Relaxed structures: P63mc BeO(10-10) on R-3m CuRhO2(11-20)

5 cells of BeO(10-10) on 2 of CuRhO2(11-20), with [1-213] along [1-100]; the film is strained by +4.0% and −0.8% in the plane and −0.4% along its normal. The learned potential PET-MAD placed the film on the substrate, for up to three pairs of terminations. DFT then relaxed up to 6 Å on each side of the interface, with the rest of the substrate held and the rest of the film rigid, and the same atoms of each slab alone.

The interface (70 Be, 30 Cu, 130 O and 30 Rh atoms), relaxed in r2SCAN+rVV10:
260
Lattice="5.3207 0 0 -1.7736 11.3829 0 0 0 51.2" pbc="T T F"
Rh 3.54 2.848 6.697
O 1.832 3.907 6.744
Rh -0.007 8.54 6.697
O 3.606 9.599 6.744
O -0.074 1.784 6.756
O 1.7 7.476 6.756
Cu 5.317 0 6.971
Cu 1.769 5.691 6.971
Rh 0.885 2.846 8.146
Rh 2.658 8.538 8.146
Cu 2.655 -0.001 8.159
O 2.644 1.827 8.17
O 4.445 3.861 8.168
Cu 4.429 5.69 8.159
O -0.904 7.519 8.17
O 0.898 9.553 8.168
Cu 0.009 0 9.712
O -0.007 1.824 9.72
Rh 3.546 2.844 9.713
O 1.782 3.867 9.722
Cu 1.782 5.691 9.712
O 1.767 7.516 9.72
Rh -0.001 8.536 9.713
O 3.555 9.558 9.722
Cu 2.658 -0.001 11.231
O 2.663 1.829 11.24
Rh 0.887 2.846 11.242
O 4.43 3.861 11.239
Cu 4.431 5.691 11.231
O -0.884 7.521 11.24
Rh 2.66 8.538 11.242
O 0.883 9.552 11.239
Cu 0 0 12.779
O 0 1.828 12.779
Rh 3.547 2.846 12.779
O 1.774 3.863 12.779
Cu 1.774 5.691 12.779
O 1.774 7.52 12.779
Rh 0 8.537 12.779
O 3.547 9.555 12.779
Cu 2.66 0 14.315
O 2.66 1.828 14.315
Rh 0.887 2.846 14.315
O 4.434 3.863 14.315
Cu -0.887 5.691 14.315
O -0.887 7.52 14.315
Rh 2.66 8.537 14.315
O 0.887 9.555 14.315
Cu 0 0 15.851
O 0 1.828 15.851
Rh 3.547 2.846 15.851
O 1.774 3.863 15.851
Cu 1.774 5.691 15.851
O 1.774 7.52 15.851
Rh 0 8.537 15.851
O 3.547 9.555 15.851
Cu 2.66 0 17.387
O 2.66 1.828 17.387
Rh 0.887 2.846 17.387
O 4.434 3.863 17.387
Cu -0.887 5.691 17.387
O -0.887 7.52 17.387
Rh 2.66 8.537 17.387
O 0.887 9.555 17.387
Cu 0 0 18.923
O 0 1.828 18.923
Rh 3.547 2.846 18.923
O 1.774 3.863 18.923
Cu 1.774 5.691 18.923
O 1.774 7.52 18.923
Rh 0 8.537 18.923
O 3.547 9.555 18.923
Cu 2.66 0 20.459
O 2.66 1.828 20.459
Rh 0.887 2.846 20.459
O 4.434 3.863 20.459
Cu -0.887 5.691 20.459
O -0.887 7.52 20.459
Rh 2.66 8.537 20.459
O 0.887 9.555 20.459
Cu 0 0 21.995
O 0 1.828 21.995
Rh 3.547 2.846 21.995
O 1.774 3.863 21.995
Cu 1.774 5.691 21.995
O 1.774 7.52 21.995
Rh 0 8.537 21.995
O 3.547 9.555 21.995
O 2.645 1.813 23.513
Rh 0.881 2.842 23.533
Cu 4.404 5.672 23.53
O -0.9 7.497 23.503
Rh 2.664 8.533 23.529
Cu 0.847 11.366 23.549
O 4.421 3.849 23.55
O 0.874 9.536 23.554
O -0.008 1.793 25.017
Cu 1.808 5.659 25.045
O 1.792 7.487 25.014
Cu -1.731 11.342 25.041
Rh 3.518 2.801 25.066
O 1.774 3.842 25.086
Rh -0.009 8.47 25.058
O 3.576 9.519 25.08
O 2.574 1.744 26.549
Cu 0.81 11.291 26.527
Rh 0.823 2.745 26.608
Cu 4.418 5.586 26.583
O -0.893 7.43 26.624
Rh 2.638 8.424 26.605
O 0.841 9.453 26.605
O 4.362 3.765 26.65
Cu 1.655 5.477 27.729
O -0.138 1.491 27.754
O 1.618 7.272 27.767
Cu 3.456 11.09 27.822
Rh 3.574 2.502 28.14
Rh 0.024 8.44 28.152
O 1.644 3.698 28.256
O 3.457 9.302 28.278
Be 0.931 3.714 29.749
Be 3.298 8.453 29.786
O 4.756 2.974 29.9
O 0.629 9.774 29.864
O 0.936 0.671 30.049
O 3.427 5.269 30.015
Be -0.568 6.013 30.022
O -0.588 7.585 30.079
Be 1.952 10.573 30.095
Be 2.215 1.462 30.189
O 2.105 7.573 30.169
O 3.539 0.669 30.638
Be 5.034 1.534 30.613
Be 3.589 3.825 30.639
O 0.713 5.228 30.586
Be 2.215 6.101 30.61
Be 0.843 8.332 30.607
Be -0.644 10.618 30.636
O 2.101 2.943 30.704
O 3.208 9.823 30.724
O 0.14 1.8 32.243
Be 1.594 2.654 32.243
O 4.059 4.062 32.246
Be 0.2 4.89 32.173
O 1.182 8.626 32.25
Be 2.674 9.46 32.231
O -0.171 10.881 32.247
Be 3.042 0.358 32.276
O 2.62 6.319 32.311
Be 3.967 7.125 32.461
Be 0.39 0.368 32.988
O 2.8 1.787 33.007
Be 4.28 2.643 32.997
O 1.376 4.071 33.004
Be 2.851 4.882 33.008
O -0.061 6.346 32.961
Be 1.417 7.2 32.992
O 3.859 8.597 32.996
Be 0.032 9.47 33.001
O 2.46 10.891 33.013
O 0.848 0.645 34.555
Be 2.316 1.498 34.556
O 4.75 2.922 34.555
Be 0.897 3.775 34.556
O 3.331 5.198 34.555
Be -0.522 6.051 34.556
O 1.912 7.475 34.555
Be 3.38 8.328 34.556
O 0.494 9.751 34.555
Be 1.961 10.604 34.556
O 3.509 0.645 35.33
Be 4.976 1.498 35.328
O 2.09 2.922 35.33
Be 3.557 3.774 35.328
O 0.671 5.199 35.33
Be 2.139 6.051 35.328
O -0.748 7.475 35.33
Be 0.72 8.328 35.328
O 3.154 9.752 35.33
Be -0.699 10.604 35.328
Be 3.025 0.36 36.876
O 0.139 1.783 36.875
Be 1.606 2.636 36.876
O 4.041 4.06 36.875
Be 0.187 4.913 36.876
O 2.622 6.337 36.875
Be 4.089 7.189 36.876
O 1.203 8.613 36.875
Be 2.671 9.466 36.876
O -0.216 10.89 36.875
Be 0.365 0.359 37.648
O 2.799 1.784 37.65
Be 4.267 2.636 37.648
O 1.38 4.06 37.65
Be 2.848 4.913 37.648
O -0.039 6.337 37.65
Be 1.429 7.189 37.648
O 3.863 8.614 37.65
Be 0.01 9.466 37.648
O 2.444 10.89 37.65
O 0.848 0.645 39.194
Be 2.316 1.498 39.196
O 4.75 2.922 39.194
Be 0.897 3.775 39.196
O 3.331 5.198 39.194
Be -0.522 6.051 39.196
O 1.912 7.475 39.194
Be 3.38 8.328 39.196
O 0.494 9.751 39.194
Be 1.961 10.604 39.196
O 3.509 0.645 39.97
Be 4.976 1.498 39.968
O 2.09 2.922 39.97
Be 3.557 3.774 39.968
O 0.671 5.199 39.97
Be 2.139 6.051 39.968
O -0.748 7.475 39.97
Be 0.72 8.328 39.968
O 3.154 9.752 39.97
Be -0.699 10.604 39.968
Be 3.04 0.364 41.524
O 0.141 1.788 41.519
Be 1.621 2.641 41.524
O 4.043 4.065 41.519
Be 0.202 4.918 41.524
O 2.624 6.341 41.519
Be 4.104 7.194 41.524
O 1.205 8.618 41.519
Be 2.685 9.471 41.524
O -0.214 10.895 41.519
Be 0.351 0.351 42.24
Be 4.253 2.628 42.24
Be 2.834 4.904 42.24
Be 1.415 7.181 42.24
Be -0.003 9.458 42.24
O 2.809 1.788 42.269
O 1.39 4.065 42.269
O -0.029 6.342 42.269
O 3.873 8.618 42.269
O 2.454 10.895 42.269
O 0.851 0.654 43.871
Be 2.339 1.505 43.922
O 4.753 2.931 43.871
Be 0.92 3.782 43.922
O 3.334 5.208 43.871
Be -0.499 6.058 43.922
O 1.915 7.484 43.871
Be 3.403 8.335 43.922
O 0.496 9.761 43.871
Be 1.984 10.611 43.922
Be 4.845 1.419 44.325
Be 3.426 3.695 44.325
Be 2.007 5.972 44.325
Be 0.589 8.248 44.325
Be -0.83 10.525 44.325
O 3.549 0.67 44.537
O 2.131 2.946 44.537
O 0.712 5.223 44.537
O -0.707 7.5 44.537
O 3.195 9.776 44.537

The slab of R-3m CuRhO2(11-20) alone (30 Cu, 60 O and 30 Rh atoms), relaxed in r2SCAN+rVV10:
120
Lattice="5.3207 0 0 -1.7736 11.3829 0 0 0 34.56" pbc="T T F"
Rh 3.54 2.848 6.591
O 1.832 3.907 6.638
Rh -0.007 8.54 6.591
O 3.606 9.599 6.638
O -0.074 1.784 6.65
O 1.7 7.476 6.65
Cu 5.317 0 6.865
Cu 1.769 5.691 6.865
Rh 0.885 2.846 8.04
Rh 2.658 8.538 8.04
Cu 2.655 -0.001 8.053
O 2.644 1.827 8.064
O 4.445 3.861 8.062
Cu 4.429 5.69 8.053
O -0.904 7.519 8.064
O 0.898 9.553 8.062
Cu 0.009 0 9.606
O -0.007 1.824 9.614
Rh 3.546 2.844 9.607
O 1.782 3.867 9.616
Cu 1.782 5.691 9.606
O 1.767 7.516 9.614
Rh -0.001 8.536 9.607
O 3.555 9.558 9.616
Cu 2.658 -0.001 11.125
O 2.663 1.829 11.134
Rh 0.887 2.846 11.136
O 4.43 3.861 11.133
Cu 4.431 5.691 11.125
O -0.884 7.521 11.134
Rh 2.66 8.538 11.136
O 0.883 9.552 11.133
Cu 0 0 12.673
O 0 1.828 12.673
Rh 3.547 2.846 12.673
O 1.774 3.863 12.673
Cu 1.774 5.691 12.673
O 1.774 7.52 12.673
Rh 0 8.537 12.673
O 3.547 9.555 12.673
Cu 2.66 0 14.209
O 2.66 1.828 14.209
Rh 0.887 2.846 14.209
O 4.434 3.863 14.209
Cu -0.887 5.691 14.209
O -0.887 7.52 14.209
Rh 2.66 8.537 14.209
O 0.887 9.555 14.209
Cu 0 0 15.745
O 0 1.828 15.745
Rh 3.547 2.846 15.745
O 1.774 3.863 15.745
Cu 1.774 5.691 15.745
O 1.774 7.52 15.745
Rh 0 8.537 15.745
O 3.547 9.555 15.745
Cu 2.66 0 17.281
O 2.66 1.828 17.281
Rh 0.887 2.846 17.281
O 4.434 3.863 17.281
Cu -0.887 5.691 17.281
O -0.887 7.52 17.281
Rh 2.66 8.537 17.281
O 0.887 9.555 17.281
Cu 0 0 18.817
O 0 1.828 18.817
Rh 3.547 2.846 18.817
O 1.774 3.863 18.817
Cu 1.774 5.691 18.817
O 1.774 7.52 18.817
Rh 0 8.537 18.817
O 3.547 9.555 18.817
Cu 2.66 0 20.353
O 2.66 1.828 20.353
Rh 0.887 2.846 20.353
O 4.434 3.863 20.353
Cu -0.887 5.691 20.353
O -0.887 7.52 20.353
Rh 2.66 8.537 20.353
O 0.887 9.555 20.353
Cu 0 0 21.889
O 0 1.828 21.889
Rh 3.547 2.846 21.889
O 1.774 3.863 21.889
Cu 1.774 5.691 21.889
O 1.774 7.52 21.889
Rh 0 8.537 21.889
O 3.547 9.555 21.889
Cu 2.661 0 23.439
O 2.659 1.828 23.426
Rh 0.887 2.846 23.429
O 4.435 3.864 23.427
Cu -0.887 5.691 23.439
O -0.888 7.519 23.426
Rh 2.66 8.537 23.429
O 0.888 9.555 23.427
O -0.01 1.822 24.944
Rh 3.546 2.846 24.949
O 1.782 3.869 24.945
O 1.764 7.514 24.944
Rh -0.001 8.538 24.949
O 3.555 9.561 24.945
Cu 5.319 0 24.953
Cu 1.772 5.691 24.953
Cu 2.663 0.001 26.492
O 2.633 1.835 26.486
Rh 0.885 2.846 26.519
O 4.459 3.858 26.486
Cu -0.884 5.692 26.492
O -0.914 7.526 26.486
Rh 2.659 8.537 26.519
O 0.912 9.55 26.486
Cu 5.315 0.001 27.696
Cu 1.768 5.693 27.696
O -0.06 1.789 27.918
O 1.827 3.905 27.918
O 1.714 7.48 27.918
O 3.601 9.597 27.918
Rh 3.544 2.848 27.955
Rh -0.003 8.539 27.955

The strained slab of P63mc BeO(10-10) alone (70 Be and 70 O atoms), relaxed in r2SCAN+rVV10:
140
Lattice="5.3207 0 0 -1.7736 11.3829 0 0 0 28" pbc="T T F"
O 0.875 0.69 6.72
O 4.776 2.967 6.72
O 3.358 5.243 6.72
O 1.939 7.52 6.72
O 0.52 9.796 6.72
Be 2.168 1.439 6.92
Be 0.749 3.716 6.92
Be -0.669 5.992 6.92
Be 3.233 8.269 6.92
Be 1.814 10.546 6.92
Be 4.984 1.525 7.325
Be 3.566 3.801 7.326
Be 2.147 6.078 7.326
Be 0.728 8.354 7.326
Be -0.691 10.631 7.326
O 3.492 0.673 7.38
O 2.073 2.95 7.38
O 0.654 5.227 7.38
O -0.765 7.503 7.38
O 3.137 9.78 7.38
Be 2.997 0.373 9.014
O 0.134 1.81 8.993
Be 1.578 2.65 9.014
O 4.035 4.086 8.994
Be 0.159 4.926 9.014
O 2.616 6.363 8.993
Be 4.061 7.202 9.014
O 1.198 8.64 8.993
Be 2.643 9.479 9.014
O -0.221 10.916 8.993
Be 0.368 0.387 9.734
O 2.785 1.81 9.739
Be 4.27 2.664 9.734
O 1.366 4.086 9.739
Be 2.851 4.941 9.734
O -0.052 6.362 9.739
Be 1.432 7.217 9.734
O 3.849 8.639 9.739
Be 0.013 9.494 9.734
O 2.43 10.916 9.739
O 0.836 0.668 11.293
Be 2.303 1.521 11.294
O 4.737 2.944 11.293
Be 0.884 3.797 11.294
O 3.318 5.221 11.293
Be -0.535 6.074 11.294
O 1.9 7.497 11.293
Be 3.367 8.35 11.294
O 0.481 9.774 11.293
Be 1.948 10.627 11.294
O 3.496 0.668 12.068
Be 4.963 1.52 12.066
O 2.077 2.945 12.068
Be 3.545 3.797 12.066
O 0.658 5.221 12.068
Be 2.126 6.074 12.066
O -0.761 7.498 12.068
Be 0.707 8.35 12.066
O 3.141 9.774 12.068
Be -0.712 10.627 12.066
Be 3.012 0.382 13.614
O 0.126 1.806 13.613
Be 1.594 2.659 13.614
O 4.028 4.083 13.613
Be 0.175 4.935 13.614
O 2.609 6.359 13.613
Be 4.077 7.212 13.614
O 1.19 8.636 13.613
Be 2.658 9.489 13.614
O -0.229 10.912 13.613
Be 0.352 0.382 14.386
O 2.786 1.806 14.388
Be 4.254 2.659 14.386
O 1.367 4.083 14.388
Be 2.835 4.935 14.386
O -0.051 6.359 14.388
Be 1.416 7.212 14.386
O 3.85 8.636 14.388
Be -0.003 9.489 14.386
O 2.432 10.913 14.388
O 0.836 0.668 15.933
Be 2.303 1.521 15.934
O 4.737 2.944 15.933
Be 0.884 3.797 15.934
O 3.318 5.221 15.933
Be -0.535 6.074 15.934
O 1.9 7.497 15.933
Be 3.367 8.35 15.934
O 0.481 9.774 15.933
Be 1.948 10.627 15.934
O 3.496 0.668 16.708
Be 4.963 1.52 16.706
O 2.077 2.945 16.708
Be 3.545 3.797 16.706
O 0.658 5.221 16.708
Be 2.126 6.074 16.706
O -0.761 7.498 16.708
Be 0.707 8.35 16.706
O 3.141 9.774 16.708
Be -0.712 10.627 16.706
Be 3.027 0.387 18.262
O 0.128 1.811 18.257
Be 1.608 2.664 18.262
O 4.03 4.087 18.257
Be 0.189 4.94 18.262
O 2.611 6.364 18.257
Be 4.091 7.217 18.262
O 1.192 8.641 18.257
Be 2.672 9.493 18.262
O -0.227 10.917 18.257
Be 0.339 0.374 18.978
O 2.796 1.811 19.007
Be 4.24 2.651 18.978
O 1.377 4.088 19.007
Be 2.822 4.927 18.978
O -0.042 6.364 19.007
Be 1.403 7.204 18.978
O 3.86 8.641 19.007
Be -0.016 9.48 18.978
O 2.441 10.918 19.007
O 0.838 0.677 20.609
O 4.74 2.954 20.609
O 3.321 5.23 20.609
O 1.902 7.507 20.609
O 0.484 9.783 20.609
Be 2.326 1.528 20.661
Be 0.907 3.804 20.661
Be -0.512 6.081 20.661
Be 3.39 8.357 20.661
Be 1.972 10.634 20.661
Be 4.832 1.441 21.063
Be 3.414 3.718 21.063
Be 1.995 5.995 21.063
Be 0.576 8.271 21.063
Be -0.843 10.548 21.063
O 3.537 0.693 21.275
O 2.118 2.969 21.275
O 0.699 5.246 21.275
O -0.72 7.522 21.275
O 3.182 9.799 21.275
